Relaxed point defects in Zn2SbN3 (Cmc21)

Each is one defect in a periodic cell, named by the atoms that it adds and removes. Nearby atoms may have rearranged, and its site needn't be the most stable one. Unless it was free, the lattice is the bulk crystal's, which may come from another functional.

One N vacancy (N35Sb12Zn24, net moment 1 μB), relaxed in r2SCAN:
71
Lattice="9.9825 0 0 -4.9913 -8.6258 -5.3958 0 -17.2516 -21.5834" pbc="T T T"
N 0 -21.036 -22.283
N -3.386 -21.094 -22.231
N 3.386 -21.094 -22.231
Zn 3.292 -19.213 -21.566
Zn 6.691 -19.213 -21.566
Sb 0 -19.103 -21.624
N 0 -19.219 -19.589
N 1.632 -16.283 -19.587
N 4.991 -16.339 -19.59
N 8.35 -16.283 -19.587
N -3.346 -19.154 -19.54
N 3.346 -19.154 -19.54
Sb 4.991 -18.273 -18.936
Zn -1.722 -18.16 -18.903
Zn 1.722 -18.16 -18.903
Zn 3.243 -15.317 -18.905
Zn 6.739 -15.317 -18.905
Sb 0 -15.422 -18.818
N 3.339 -15.333 -16.857
N 6.643 -15.333 -16.857
Sb 4.991 -16.211 -16.242
Sb 0 -13.494 -16.234
Zn 3.242 -13.412 -16.181
Zn 6.74 -13.412 -16.181
Zn -1.924 -16.454 -16.063
Zn 1.924 -16.454 -16.063
N 3.348 -13.404 -14.153
N 6.635 -13.404 -14.153
N 0 -13.412 -14.128
Sb 4.991 -12.521 -13.539
Zn -1.718 -12.427 -13.472
Zn 1.718 -12.427 -13.472
N 4.991 -12.397 -11.5
N 3.352 -9.592 -11.464
N 6.631 -9.592 -11.464
N 0 -9.517 -11.499
N -1.643 -12.471 -11.447
N 1.643 -12.471 -11.447
Zn -1.704 -10.589 -10.778
Zn 1.704 -10.589 -10.778
Sb 4.991 -10.481 -10.83
N 4.991 -10.595 -8.797
N -1.645 -10.529 -8.754
N 1.645 -10.529 -8.754
N 0 -7.713 -8.811
N 3.356 -7.653 -8.735
N 6.627 -7.653 -8.735
Zn -3.275 -9.574 -8.058
Sb 0 -9.648 -8.139
Zn 3.275 -9.574 -8.058
Zn 1.71 -6.665 -8.069
Sb 4.991 -6.725 -8.143
Zn 8.272 -6.665 -8.069
N -1.641 -6.709 -6.055
N 1.641 -6.709 -6.055
N 4.991 -6.663 -6.12
Zn -3.283 -7.689 -5.397
Zn 3.283 -7.689 -5.397
Sb 0 -7.596 -5.438
Zn 1.725 -4.812 -5.373
Zn 8.257 -4.812 -5.373
Sb 4.991 -4.739 -5.429
N 4.991 -4.864 -3.42
N -1.647 -4.779 -3.35
N 1.647 -4.779 -3.35
Sb 0 -3.908 -2.736
Zn 3.303 -3.825 -2.669
Zn 6.68 -3.825 -2.669
N 1.65 -0.977 -0.652
N 8.333 -0.977 -0.652
N 4.991 -0.896 -0.709
